Relaxed structures from a DFT study of Ni on La's site in La2O3 (P-3m1)

They can include metastable forms and reference structures, such as a clean host or a free molecule. Learned potentials proposed many of the starting structures, and made any amorphous part.

A periodic cell (La47NiO72, net moment 3 μB), relaxed in HSE06:
120
Lattice="0 13.5758 0 11.757 -6.7879 0 0 -6.7879 -12.2783" pbc="T T T"
Ni 1.96 -5.651 -11.514
O 5.906 -7.937 -11.433
O 9.829 -7.94 -11.37
O 0.358 -4.726 -11.378
O 3.562 -4.726 -11.379
O 7.807 -4.551 -11.363
O 11.755 -4.483 -11.373
O 5.848 -1.152 -11.37
O 1.96 -1.092 -11.444
O 9.77 -1.149 -11.433
O 7.869 2.237 -11.363
O 3.921 2.305 -11.373
O 1.96 6.076 -11.382
La 7.851 -9.064 -10.741
La 5.79 -5.695 -10.713
La 9.803 -5.658 -10.728
La 0.078 -2.315 -10.722
La 3.841 -2.315 -10.722
La 7.826 -2.276 -10.741
La 5.874 1.13 -10.728
La 9.886 1.094 -10.713
La 1.96 1.154 -10.741
La 0.014 4.62 -10.722
La 3.905 4.619 -10.722
O 9.948 -10.272 -9.296
O 5.728 -3.484 -9.296
O 1.96 3.579 -9.313
O 7.825 -6.801 -9.204
O 9.807 -3.389 -9.213
O 0.012 0.001 -9.221
O 3.907 0.001 -9.221
O 7.851 -0.013 -9.204
O 5.869 3.399 -9.213
O 4.214 -6.952 -9.12
O 1.96 -3.034 -9.137
O 11.462 -0.164 -9.12
La 1.96 5.683 -7.754
La 9.814 -7.918 -7.706
La 7.827 -4.558 -7.695
La 3.916 -4.529 -7.739
La 11.729 -4.499 -7.703
La 1.96 -1.119 -7.699
La 5.863 -1.13 -7.706
La 9.788 -1.134 -7.691
La 7.849 2.23 -7.695
La 3.948 2.289 -7.703
La 5.888 5.654 -7.691
La 0.003 9.047 -7.739
O 7.782 -2.312 -7.059
O 1.96 1.218 -7.063
O 7.895 4.476 -7.059
O 1.96 7.937 -7.103
O 11.733 -9.059 -7.013
O 9.796 -5.66 -7.048
O 5.879 -5.631 -6.997
O 3.944 -2.271 -7.013
O 5.88 1.128 -7.048
O 9.798 1.157 -6.997
O 0.025 4.515 -7.013
O 3.894 4.515 -7.013
O 9.778 -7.92 -5.269
O 3.91 -4.536 -5.255
O 5.898 -1.132 -5.269
O 1.96 5.703 -5.29
O 0.01 9.04 -5.255
O 7.837 -4.537 -5.235
O 11.743 -4.525 -5.243
O 1.96 -1.103 -5.222
O 9.776 -1.135 -5.216
O 3.933 2.263 -5.243
O 7.839 2.251 -5.235
O 5.901 5.653 -5.216
La 11.742 -9.051 -4.616
La 5.867 -5.653 -4.588
La 9.792 -5.675 -4.596
La 3.935 -2.264 -4.616
La 7.828 -2.281 -4.599
La 5.884 1.113 -4.596
La 9.809 1.135 -4.588
La 1.96 1.161 -4.64
La 0.022 4.547 -4.617
La 3.898 4.547 -4.617
La 7.849 4.507 -4.599
La 1.96 7.933 -4.609
O 11.689 -6.804 -3.101
O 5.857 -3.375 -3.06
O 3.987 -0.016 -3.1
O 9.819 3.413 -3.061
O 1.959 3.462 -3.143
O 1.96 10.21 -3.063
O 9.808 -3.425 -3.039
O 7.792 0.004 -3.019
O 5.868 3.363 -3.039
O 0.016 6.77 -3.048
O 3.903 6.77 -3.048
O 7.884 6.792 -3.019
La 11.727 -4.512 -1.659
La 1.96 -1.149 -1.671
La 3.95 2.276 -1.659
La 5.884 -1.13 -1.561
La 1.96 5.672 -1.567
La 9.792 5.658 -1.561
La 7.86 -4.547 -1.524
La 9.812 -1.142 -1.531
La 7.816 2.241 -1.524
La 11.755 2.287 -1.53
La 5.864 5.645 -1.531
La 3.922 9.075 -1.53
O 1.96 1.14 -1.168
O 9.855 -5.63 -0.854
O 7.855 -2.28 -0.89
O 3.864 -2.226 -0.872
O 9.801 1.129 -0.883
O 5.821 1.158 -0.853
O 0.005 4.469 -0.874
O 3.914 4.469 -0.875
O 7.821 4.508 -0.89
O 1.96 7.948 -0.894
O 5.875 7.917 -0.883
O 0.055 11.35 -0.872

A periodic cell (La47NiO72, charge -1, net moment 2 μB), relaxed in HSE06:
120
Lattice="0 13.5758 0 11.757 -6.7879 0 0 -6.7879 -12.2783" pbc="T T T"
Ni 1.936 -5.628 -11.497
O 5.904 -7.938 -11.425
O 9.825 -7.933 -11.376
O 3.712 -4.675 -11.418
O 0.185 -4.631 -11.422
O 7.805 -4.549 -11.367
O 5.843 -1.158 -11.373
O 1.964 -1.097 -11.439
O 9.776 -1.146 -11.426
O 7.864 2.238 -11.37
O 0.001 2.315 -11.38
O 3.92 2.306 -11.38
O 1.984 5.935 -11.423
La 7.853 -9.064 -10.735
La 5.775 -5.683 -10.736
La 9.807 -5.65 -10.726
La 0.065 -2.323 -10.744
La 3.845 -2.349 -10.745
La 7.826 -2.275 -10.736
La 5.868 1.127 -10.725
La 9.891 1.113 -10.737
La 1.958 1.155 -10.739
La 0.049 4.637 -10.746
La 3.881 4.628 -10.744
O 9.901 -10.238 -9.267
O 5.76 -3.462 -9.267
O 1.96 3.541 -9.29
O 7.866 -6.82 -9.18
O 9.771 -3.413 -9.191
O 0.016 0.047 -9.213
O 3.906 0.047 -9.197
O 7.81 -0.03 -9.189
O 5.907 3.368 -9.186
O 4.19 -6.946 -9.101
O 1.96 -3.06 -9.137
O 11.49 -0.15 -9.122
La 1.966 5.689 -7.759
La 9.8 -7.919 -7.704
La 7.838 -4.554 -7.697
La 3.92 -4.527 -7.743
La 11.736 -4.505 -7.7
La 1.962 -1.115 -7.701
La 5.871 -1.132 -7.702
La 9.796 -1.133 -7.7
La 7.835 2.236 -7.696
La 3.94 2.276 -7.697
La 5.881 5.651 -7.693
La 0.002 9.057 -7.748
O 1.958 7.947 -7.105
O 11.738 -9.047 -7.019
O 9.803 -5.661 -7.029
O 5.882 -5.635 -7.004
O 3.939 -2.265 -7.014
O 7.794 -2.307 -7.045
O 5.874 1.123 -7.022
O 1.957 1.207 -7.033
O 9.798 1.156 -7.012
O 0.027 4.518 -7.019
O 3.893 4.51 -7.011
O 7.881 4.479 -7.038
O 9.772 -7.926 -5.264
O 3.914 -4.529 -5.264
O 5.901 -1.139 -5.256
O 1.962 5.714 -5.301
O 0.006 9.052 -5.272
O 7.84 -4.541 -5.235
O 11.746 -4.52 -5.232
O 1.962 -1.102 -5.223
O 9.786 -1.13 -5.232
O 7.836 2.246 -5.231
O 3.927 2.26 -5.225
O 5.888 5.653 -5.224
La 11.745 -9.039 -4.611
La 5.869 -5.655 -4.596
La 9.8 -5.678 -4.589
La 3.929 -2.258 -4.609
La 7.843 -2.283 -4.602
La 5.878 1.111 -4.585
La 9.812 1.137 -4.6
La 1.954 1.159 -4.607
La 0.03 4.549 -4.616
La 3.888 4.543 -4.611
La 7.835 4.506 -4.598
La 1.956 7.946 -4.618
O 1.954 3.508 -3.166
O 11.667 -6.82 -3.128
O 5.874 -3.396 -3.058
O 4 -0.033 -3.106
O 9.81 3.402 -3.061
O 0.015 6.802 -3.069
O 3.903 6.789 -3.054
O 1.959 10.19 -3.077
O 9.789 -3.404 -3.046
O 7.827 -0.011 -3.026
O 5.886 3.376 -3.041
O 7.851 6.778 -3.032
La 11.713 -4.499 -1.618
La 1.968 -1.132 -1.618
La 5.893 -1.14 -1.566
La 3.949 2.266 -1.611
La 1.962 5.681 -1.574
La 9.787 5.653 -1.567
La 7.843 -4.543 -1.535
La 9.801 -1.131 -1.542
La 7.827 2.246 -1.533
La 11.756 2.288 -1.539
La 5.868 5.645 -1.539
La 3.922 9.066 -1.539
O 1.942 1.16 -1.219
O 9.82 -5.65 -0.89
O 7.857 -2.281 -0.886
O 3.894 -2.241 -0.902
O 5.854 1.134 -0.888
O 9.804 1.135 -0.882
O 0.006 4.511 -0.905
O 3.909 4.489 -0.9
O 7.821 4.509 -0.887
O 5.871 7.912 -0.881
O 1.957 7.951 -0.893
O 0.036 11.348 -0.898

A periodic cell (La47NiO72, charge -2, net moment 1 μB), relaxed in HSE06:
120
Lattice="0 13.5758 0 11.757 -6.7879 0 0 -6.7879 -12.2783" pbc="T T T"
O 11.659 -11.245 -11.496
O 5.947 -7.953 -11.39
O 9.828 -7.919 -11.372
O 3.86 -4.574 -11.381
O 7.853 -4.529 -11.382
O 5.848 -1.153 -11.37
O 9.777 -1.154 -11.408
O 1.97 -1.089 -11.435
O 7.859 2.231 -11.367
O 0.005 2.309 -11.4
O 3.931 2.258 -11.405
O 1.982 5.746 -11.385
Ni 2.944 -6.216 -10.909
La 0.065 -2.305 -10.756
La 7.883 -9.081 -10.731
La 5.891 -5.685 -10.733
La 9.835 -5.64 -10.721
La 3.85 -2.31 -10.729
La 7.829 -2.27 -10.726
La 5.873 1.115 -10.72
La 9.885 1.114 -10.749
La 1.956 1.157 -10.729
La 3.952 4.524 -10.738
La 0.028 4.6 -10.73
O 1.959 3.427 -9.253
O 9.835 -10.19 -9.189
O 4.053 -6.872 -9.243
O 7.851 -6.782 -9.194
O 5.84 -3.413 -9.218
O 9.777 -3.42 -9.2
O 7.778 -0.03 -9.165
O 0.013 0.098 -9.201
O 3.896 0.063 -9.191
O 5.868 3.371 -9.224
O 1.964 -3.033 -9.097
O 11.499 -0.16 -9.083
La 3.893 -4.473 -7.762
La 11.75 2.3 -7.755
La 1.916 5.718 -7.794
La 9.778 -7.922 -7.707
La 7.836 -4.544 -7.693
La 11.755 -4.524 -7.666
La 1.96 -1.094 -7.665
La 5.894 -1.129 -7.696
La 9.805 -1.127 -7.687
La 7.828 2.243 -7.692
La 3.898 2.265 -7.669
La 5.85 5.658 -7.715
O 5.844 -5.645 -7.058
O 3.875 4.535 -7.064
O 7.808 4.504 -7.069
O 1.951 7.977 -7.121
O 11.734 -9.015 -7.014
O 9.801 -5.661 -7.014
O 7.824 -2.307 -7.031
O 3.938 -2.237 -7.004
O 5.86 1.138 -7.013
O 1.951 1.198 -6.986
O 9.791 1.166 -7.017
O 0.024 4.508 -7.013
O 1.949 5.757 -5.361
O 9.724 -7.949 -5.307
O 3.91 -4.51 -5.28
O 5.936 -1.144 -5.282
O 5.861 5.662 -5.274
O 0.001 9.073 -5.291
O 7.818 -4.549 -5.246
O 11.756 -4.528 -5.168
O 1.967 -1.079 -5.164
O 9.794 -1.117 -5.225
O 3.903 2.264 -5.183
O 7.836 2.261 -5.238
La 11.725 -9.006 -4.597
La 5.851 -5.656 -4.618
La 9.793 -5.699 -4.575
La 7.858 -2.289 -4.599
La 3.951 -2.232 -4.588
La 5.872 1.103 -4.574
La 9.816 1.15 -4.604
La 7.796 4.521 -4.612
La 0.049 4.561 -4.601
La 3.85 4.561 -4.624
La 1.946 7.967 -4.643
La 1.944 1.166 -4.472
O 11.502 -6.933 -3.186
O 1.97 3.706 -3.225
O 5.886 -3.406 -3.068
O 4.178 -0.126 -3.124
O 9.801 3.394 -3.057
O 7.802 6.745 -3.075
O 0.026 6.85 -3.103
O 3.912 6.802 -3.081
O 9.766 -3.405 -3.031
O 7.847 -0.006 -3.029
O 5.884 3.384 -3.024
O 1.969 10.203 -3.044
O 1.948 1.157 -1.77
La 5.908 -1.138 -1.555
La 9.785 5.632 -1.574
La 1.973 5.696 -1.587
La 0.015 9.079 -1.553
La 3.927 9.052 -1.559
La 7.838 -4.544 -1.545
La 11.694 -4.488 -1.531
La 1.99 -1.145 -1.535
La 9.8 -1.123 -1.549
La 3.964 2.26 -1.532
La 7.851 2.256 -1.55
La 5.87 5.636 -1.544
O 9.777 -5.694 -0.923
O 3.937 -2.272 -0.886
O 7.879 -2.292 -0.88
O 5.903 1.13 -0.871
O 9.819 1.136 -0.89
O 3.907 4.499 -0.889
O 7.81 4.507 -0.881
O 0.019 4.57 -0.946
O 5.879 7.902 -0.888
O 1.962 7.963 -0.901
O 0.03 11.348 -0.886

A periodic cell (La47NiO72, net moment 3 μB), relaxed in DD-r2SCAN (22.5% exact exchange):
120
Lattice="0 13.59 0 11.7693 -6.795 0 0 -6.795 -12.2225" pbc="T T T"
O 5.906 -7.941 -11.375
Ni 1.961 -5.657 -11.441
O 1.961 -1.1 -11.382
O 9.785 -1.146 -11.375
O 9.839 -7.946 -11.312
O 0.365 -4.736 -11.309
O 3.557 -4.736 -11.309
O 7.815 -4.553 -11.306
O 11.767 -4.488 -11.314
O 5.853 -1.151 -11.312
O 7.876 2.242 -11.306
O 3.925 2.307 -11.314
O 1.961 6.091 -11.312
La 7.856 -9.07 -10.681
La 5.798 -5.697 -10.659
La 9.811 -5.663 -10.673
La 0.074 -2.316 -10.667
La 3.848 -2.316 -10.667
La 7.835 -2.275 -10.681
La 5.881 1.132 -10.673
La 9.893 1.098 -10.659
La 1.961 1.152 -10.679
La 0.013 4.623 -10.667
La 3.909 4.623 -10.667
O 1.961 3.56 -9.262
O 9.94 -10.271 -9.25
O 7.824 -6.805 -9.169
O 5.751 -3.476 -9.25
O 9.819 -3.381 -9.176
O 0.016 -0.007 -9.181
O 3.906 -0.007 -9.181
O 7.868 -0.01 -9.169
O 5.872 3.414 -9.176
O 4.196 -6.946 -9.067
O 1.961 -3.065 -9.079
O 11.495 -0.152 -9.067
La 9.824 -7.929 -7.677
La 7.831 -4.557 -7.667
La 3.91 -4.539 -7.714
La 11.745 -4.501 -7.674
La 1.961 -1.122 -7.661
La 5.867 -1.134 -7.677
La 9.799 -1.132 -7.655
La 7.861 2.238 -7.667
La 3.946 2.294 -7.674
La 1.961 5.698 -7.726
La 5.892 5.663 -7.655
La 0.012 9.051 -7.714
O 1.961 7.944 -7.058
O 11.743 -9.069 -6.984
O 9.806 -5.663 -7.027
O 5.884 -5.634 -6.97
O 3.948 -2.274 -6.984
O 7.792 -2.309 -7.028
O 5.886 1.132 -7.027
O 1.961 1.214 -7.031
O 9.807 1.161 -6.97
O 0.024 4.52 -6.984
O 3.898 4.52 -6.984
O 7.9 4.486 -7.028
O 1.961 5.706 -5.256
O 9.789 -7.926 -5.239
O 3.913 -4.541 -5.225
O 7.845 -4.538 -5.209
O 11.756 -4.529 -5.213
O 1.961 -1.108 -5.189
O 5.902 -1.131 -5.239
O 9.787 -1.133 -5.188
O 3.936 2.266 -5.213
O 7.846 2.257 -5.209
O 5.904 5.662 -5.188
O 0.009 9.049 -5.225
La 11.752 -9.064 -4.589
La 5.873 -5.655 -4.561
La 9.8 -5.677 -4.574
La 3.939 -2.269 -4.589
La 7.837 -2.28 -4.569
La 5.891 1.118 -4.574
La 9.818 1.14 -4.561
La 1.961 1.16 -4.608
La 7.854 4.515 -4.569
La 0.019 4.552 -4.589
La 3.903 4.552 -4.589
La 1.961 7.941 -4.577
O 11.709 -6.808 -3.081
O 3.982 -0.013 -3.081
O 1.961 3.458 -3.117
O 5.865 -3.378 -3.043
O 9.813 -3.42 -3.03
O 7.804 0.006 -3.008
O 5.878 3.374 -3.03
O 9.827 3.417 -3.043
O 0.014 6.778 -3.028
O 3.908 6.778 -3.028
O 7.887 6.801 -3.008
O 1.961 10.211 -3.047
La 11.746 -4.519 -1.653
La 1.961 -1.144 -1.665
La 3.945 2.276 -1.653
La 5.887 -1.129 -1.557
La 1.961 5.676 -1.56
La 9.804 5.666 -1.557
La 7.866 -4.547 -1.522
La 9.821 -1.142 -1.53
La 7.825 2.248 -1.522
La 5.87 5.653 -1.53
La -0.001 9.083 -1.526
La 3.923 9.083 -1.526
O 1.961 1.14 -1.15
O 9.866 -5.632 -0.852
O 7.86 -2.278 -0.888
O 3.865 -2.227 -0.868
O 9.81 1.132 -0.881
O 5.826 1.163 -0.852
O 0.004 4.472 -0.87
O 3.918 4.472 -0.87
O 7.832 4.517 -0.888
O 5.882 7.927 -0.881
O 1.961 7.953 -0.888
O 0.057 11.363 -0.868

A periodic cell (La47NiO72, charge -1, net moment 2 μB), relaxed in DD-r2SCAN (22.5% exact exchange):
120
Lattice="0 13.59 0 11.7693 -6.795 0 0 -6.795 -12.2225" pbc="T T T"
O 5.905 -7.941 -11.371
Ni 1.942 -5.636 -11.417
O 0.191 -4.641 -11.354
O 1.965 -1.105 -11.38
O 9.791 -1.143 -11.371
O 1.983 5.943 -11.353
O 9.834 -7.94 -11.322
O 3.713 -4.678 -11.35
O 7.816 -4.55 -11.315
O 5.852 -1.155 -11.32
O 7.871 2.244 -11.317
O 0.001 2.314 -11.323
O 3.923 2.307 -11.324
La 7.857 -9.069 -10.68
La 5.786 -5.685 -10.683
La 9.815 -5.656 -10.674
La 0.061 -2.324 -10.689
La 3.855 -2.345 -10.69
La 7.837 -2.273 -10.681
La 5.876 1.131 -10.673
La 9.897 1.116 -10.683
La 1.961 1.152 -10.681
La 0.045 4.637 -10.691
La 3.887 4.631 -10.69
O 9.896 -10.24 -9.224
O 7.862 -6.82 -9.151
O 5.785 -3.453 -9.224
O 9.79 -3.402 -9.159
O 0.017 0.031 -9.174
O 3.908 0.031 -9.163
O 7.831 -0.023 -9.158
O 5.905 3.388 -9.155
O 1.962 3.52 -9.238
O 4.175 -6.94 -9.052
O 1.962 -3.093 -9.082
O 11.523 -0.138 -9.069
La 9.814 -7.928 -7.677
La 7.841 -4.553 -7.672
La 3.914 -4.536 -7.722
La 11.754 -4.507 -7.673
La 1.963 -1.12 -7.667
La 5.874 -1.134 -7.676
La 9.808 -1.132 -7.668
La 7.849 2.243 -7.67
La 3.938 2.283 -7.67
La 1.967 5.702 -7.734
La 5.886 5.66 -7.662
La 0.012 9.059 -7.726
O 1.961 7.951 -7.063
O 11.749 -9.059 -6.991
O 9.813 -5.664 -7.011
O 5.888 -5.637 -6.98
O 3.944 -2.268 -6.987
O 7.804 -2.303 -7.019
O 5.881 1.128 -7.006
O 1.96 1.202 -7.006
O 9.807 1.159 -6.987
O 0.027 4.522 -6.991
O 3.898 4.515 -6.985
O 7.888 4.49 -7.013
O 1.963 5.714 -5.267
O 9.786 -7.93 -5.235
O 3.917 -4.534 -5.238
O 7.848 -4.541 -5.212
O 11.76 -4.526 -5.206
O 1.963 -1.108 -5.195
O 5.904 -1.136 -5.23
O 9.798 -1.13 -5.205
O 3.93 2.263 -5.201
O 7.844 2.252 -5.209
O 5.893 5.663 -5.199
O 0.007 9.059 -5.244
La 11.757 -9.054 -4.586
La 5.875 -5.656 -4.572
La 9.808 -5.678 -4.569
La 3.934 -2.264 -4.584
La 7.851 -2.28 -4.576
La 5.885 1.117 -4.565
La 9.821 1.141 -4.575
La 1.958 1.157 -4.575
La 3.896 4.547 -4.585
La 7.844 4.515 -4.573
La 0.027 4.552 -4.59
La 1.959 7.952 -4.589
O 11.692 -6.82 -3.103
O 3.992 -0.026 -3.089
O 9.82 3.405 -3.05
O 1.958 3.496 -3.137
O 1.961 10.194 -3.061
O 5.878 -3.397 -3.049
O 9.798 -3.403 -3.04
O 7.835 -0.005 -3.021
O 5.894 3.387 -3.037
O 0.012 6.805 -3.05
O 3.909 6.796 -3.04
O 7.859 6.791 -3.024
La 11.735 -4.509 -1.613
La 1.968 -1.128 -1.612
La 5.896 -1.137 -1.566
La 3.945 2.268 -1.605
La 1.963 5.683 -1.569
La 9.8 5.662 -1.565
La 7.852 -4.544 -1.536
La 9.813 -1.132 -1.543
La 7.836 2.252 -1.535
La 5.875 5.654 -1.54
La 0.001 9.083 -1.538
La 3.923 9.076 -1.538
O 1.947 1.159 -1.196
O 9.831 -5.652 -0.89
O 7.862 -2.279 -0.89
O 3.897 -2.242 -0.901
O 5.86 1.14 -0.89
O 9.814 1.137 -0.883
O 0.004 4.512 -0.902
O 3.915 4.495 -0.898
O 7.833 4.518 -0.89
O 5.879 7.924 -0.883
O 1.96 7.954 -0.891
O 0.035 11.358 -0.896

A periodic cell (La47NiO72, charge -2, net moment 1 μB), relaxed in DD-r2SCAN (22.5% exact exchange):
120
Lattice="0 13.59 0 11.7693 -6.795 0 0 -6.795 -12.2225" pbc="T T T"
O 11.678 -11.266 -11.434
O 9.794 -1.16 -11.359
O 1.975 -1.098 -11.38
O 5.955 -7.964 -11.337
O 9.842 -7.932 -11.324
O 3.862 -4.582 -11.313
O 7.867 -4.538 -11.332
O 5.861 -1.155 -11.32
O 7.869 2.231 -11.319
O 0.008 2.301 -11.346
O 3.938 2.255 -11.35
O 1.983 5.749 -11.317
Ni 2.941 -6.223 -10.88
La 7.895 -9.093 -10.681
La 5.902 -5.692 -10.684
La 9.845 -5.654 -10.673
La 0.067 -2.314 -10.703
La 3.862 -2.313 -10.677
La 7.841 -2.275 -10.675
La 1.963 1.15 -10.677
La 5.886 1.113 -10.671
La 9.895 1.11 -10.697
La 3.958 4.524 -10.688
La 0.028 4.595 -10.678
O 9.84 -10.203 -9.155
O 4.047 -6.871 -9.205
O 7.863 -6.793 -9.163
O 5.863 -3.416 -9.186
O 9.796 -3.419 -9.164
O 3.904 0.045 -9.156
O 0.017 0.076 -9.16
O 1.964 3.414 -9.209
O 5.88 3.375 -9.187
O 7.803 -0.032 -9.136
O 1.965 -3.065 -9.049
O 11.524 -0.152 -9.039
La 1.923 5.72 -7.771
La 9.798 -7.935 -7.681
La 3.892 -4.491 -7.748
La 7.847 -4.55 -7.668
La 5.9 -1.136 -7.67
La 9.817 -1.132 -7.658
La 7.844 2.244 -7.669
La 5.864 5.66 -7.691
La 0.007 9.083 -7.739
La 1.964 -1.103 -7.634
La 0.005 2.263 -7.639
La 3.905 2.264 -7.644
O 1.958 7.972 -7.086
O 11.749 -9.035 -6.988
O 5.856 -5.655 -7.04
O 9.816 -5.669 -6.992
O 7.834 -2.31 -7.005
O 3.947 -2.249 -6.984
O 5.872 1.135 -6.996
O 1.958 1.19 -6.96
O 9.804 1.163 -6.993
O 0.027 4.508 -6.988
O 3.886 4.536 -7.044
O 7.824 4.508 -7.044
O 9.745 -7.957 -5.275
O 3.918 -4.523 -5.259
O 5.94 -1.148 -5.255
O 1.956 5.748 -5.328
O 5.872 5.665 -5.254
O 0.007 9.073 -5.266
O 7.831 -4.556 -5.223
O 9.808 -1.123 -5.199
O 3.913 2.261 -5.167
O 7.848 2.261 -5.216
O 1.973 -1.091 -5.145
O 0.004 2.257 -5.149
La 11.746 -9.028 -4.575
La 5.862 -5.665 -4.6
La 9.808 -5.704 -4.553
La 7.867 -2.292 -4.574
La 3.956 -2.246 -4.568
La 5.882 1.104 -4.555
La 9.83 1.148 -4.584
La 7.811 4.524 -4.589
La 0.05 4.557 -4.576
La 3.865 4.556 -4.601
La 1.954 7.965 -4.618
La 1.953 1.158 -4.446
O 11.549 -6.931 -3.163
O 1.981 3.67 -3.198
O 5.892 -3.412 -3.061
O 4.159 -0.116 -3.108
O 9.817 3.393 -3.052
O 0.028 6.844 -3.087
O 3.923 6.802 -3.07
O 7.815 6.754 -3.066
O 9.782 -3.41 -3.032
O 7.854 -0.008 -3.026
O 5.891 3.39 -3.027
O 1.974 10.202 -3.041
O 1.955 1.151 -1.721
La 5.913 -1.141 -1.554
La 9.817 -1.13 -1.555
La 7.863 2.255 -1.554
La 9.801 5.635 -1.574
La 1.979 5.693 -1.585
La 0.019 9.081 -1.555
La 3.934 9.056 -1.562
La 7.849 -4.553 -1.549
La 11.718 -4.503 -1.531
La 1.994 -1.145 -1.533
La 3.964 2.258 -1.53
La 5.879 5.64 -1.548
O 9.789 -5.703 -0.928
O 3.943 -2.282 -0.888
O 7.887 -2.296 -0.889
O 5.914 1.131 -0.876
O 9.831 1.133 -0.897
O 3.917 4.501 -0.888
O 7.823 4.509 -0.89
O 0.022 4.567 -0.947
O 5.888 7.908 -0.892
O 1.969 7.963 -0.903
O 0.033 11.351 -0.889

A periodic cell (La47NiO72, net moment 3 μB), relaxed in r2SCAN:
120
Lattice="0 13.632 0 11.8057 -6.816 0 0 -6.816 -12.2535" pbc="T T T"
Ni 1.967 -5.674 -11.457
O 5.924 -7.965 -11.404
O 1.967 -1.104 -11.411
O 9.816 -1.149 -11.404
O 9.868 -7.97 -11.341
O 0.355 -4.743 -11.336
O 3.58 -4.743 -11.336
O 7.84 -4.567 -11.335
O 11.803 -4.503 -11.342
O 5.872 -1.154 -11.341
O 7.9 2.249 -11.335
O 3.937 2.313 -11.342
O 1.967 6.097 -11.339
La 7.88 -9.098 -10.707
La 5.819 -5.715 -10.685
La 9.841 -5.68 -10.699
La 0.073 -2.321 -10.692
La 3.861 -2.321 -10.692
La 7.86 -2.282 -10.707
La 5.899 1.136 -10.699
La 9.921 1.101 -10.685
La 1.967 1.156 -10.704
La 0.013 4.635 -10.692
La 3.922 4.635 -10.692
O 9.968 -10.301 -9.273
O 5.772 -3.485 -9.273
O 1.967 3.569 -9.286
O 7.846 -6.825 -9.193
O 9.852 -3.39 -9.2
O 0.016 -0.01 -9.206
O 3.918 -0.01 -9.206
O 7.894 -0.009 -9.193
O 5.888 3.426 -9.2
O 4.21 -6.968 -9.088
O 1.967 -3.073 -9.101
O 11.53 -0.152 -9.088
La 1.967 5.716 -7.75
La 9.854 -7.954 -7.698
La 3.922 -4.552 -7.739
La 7.855 -4.571 -7.688
La 11.782 -4.515 -7.695
La 1.967 -1.126 -7.682
La 5.885 -1.138 -7.698
La 9.83 -1.136 -7.676
La 7.885 2.245 -7.688
La 3.958 2.301 -7.695
La 5.91 5.68 -7.676
La 0.012 9.08 -7.738
O 1.967 7.969 -7.079
O 11.779 -9.098 -7.002
O 5.902 -5.651 -6.988
O 9.836 -5.681 -7.046
O 3.961 -2.282 -7.002
O 7.816 -2.316 -7.045
O 5.904 1.135 -7.046
O 1.967 1.217 -7.049
O 9.838 1.165 -6.988
O 0.026 4.534 -7.002
O 3.909 4.534 -7.002
O 7.923 4.5 -7.045
O 9.82 -7.95 -5.252
O 5.92 -1.134 -5.252
O 1.967 5.724 -5.271
O 3.925 -4.554 -5.24
O 7.869 -4.553 -5.222
O 11.792 -4.543 -5.227
O 1.967 -1.112 -5.201
O 9.818 -1.136 -5.199
O 3.948 2.273 -5.227
O 7.871 2.263 -5.222
O 5.922 5.68 -5.199
O 0.009 9.078 -5.24
La 11.789 -9.093 -4.598
La 5.891 -5.672 -4.571
La 9.831 -5.694 -4.584
La 3.951 -2.277 -4.598
La 7.862 -2.287 -4.579
La 5.909 1.122 -4.584
La 9.849 1.144 -4.571
La 1.967 1.164 -4.617
La 7.878 4.529 -4.579
La 0.021 4.566 -4.599
La 3.913 4.566 -4.599
La 1.967 7.966 -4.588
O 11.744 -6.828 -3.088
O 5.883 -3.389 -3.053
O 3.996 -0.012 -3.088
O 9.857 3.427 -3.053
O 1.967 3.469 -3.127
O 1.967 10.241 -3.054
O 9.842 -3.432 -3.036
O 7.827 0.005 -3.014
O 5.898 3.384 -3.036
O 0.016 6.801 -3.036
O 3.919 6.801 -3.036
O 7.913 6.821 -3.014
La 11.781 -4.533 -1.654
La 1.967 -1.147 -1.667
La 3.959 2.283 -1.654
La 5.905 -1.132 -1.563
La 1.967 5.695 -1.567
La 9.834 5.684 -1.563
La 7.891 -4.561 -1.529
La 9.851 -1.146 -1.537
La 7.849 2.255 -1.529
La 5.889 5.67 -1.537
La 0 9.111 -1.532
La 3.935 9.111 -1.532
O 1.967 1.144 -1.155
O 9.894 -5.651 -0.854
O 7.884 -2.285 -0.89
O 3.879 -2.235 -0.871
O 9.84 1.135 -0.883
O 5.846 1.165 -0.854
O 0.004 4.488 -0.873
O 3.93 4.488 -0.873
O 7.856 4.531 -0.89
O 1.967 7.977 -0.889
O 5.9 7.951 -0.883
O 0.055 11.397 -0.871
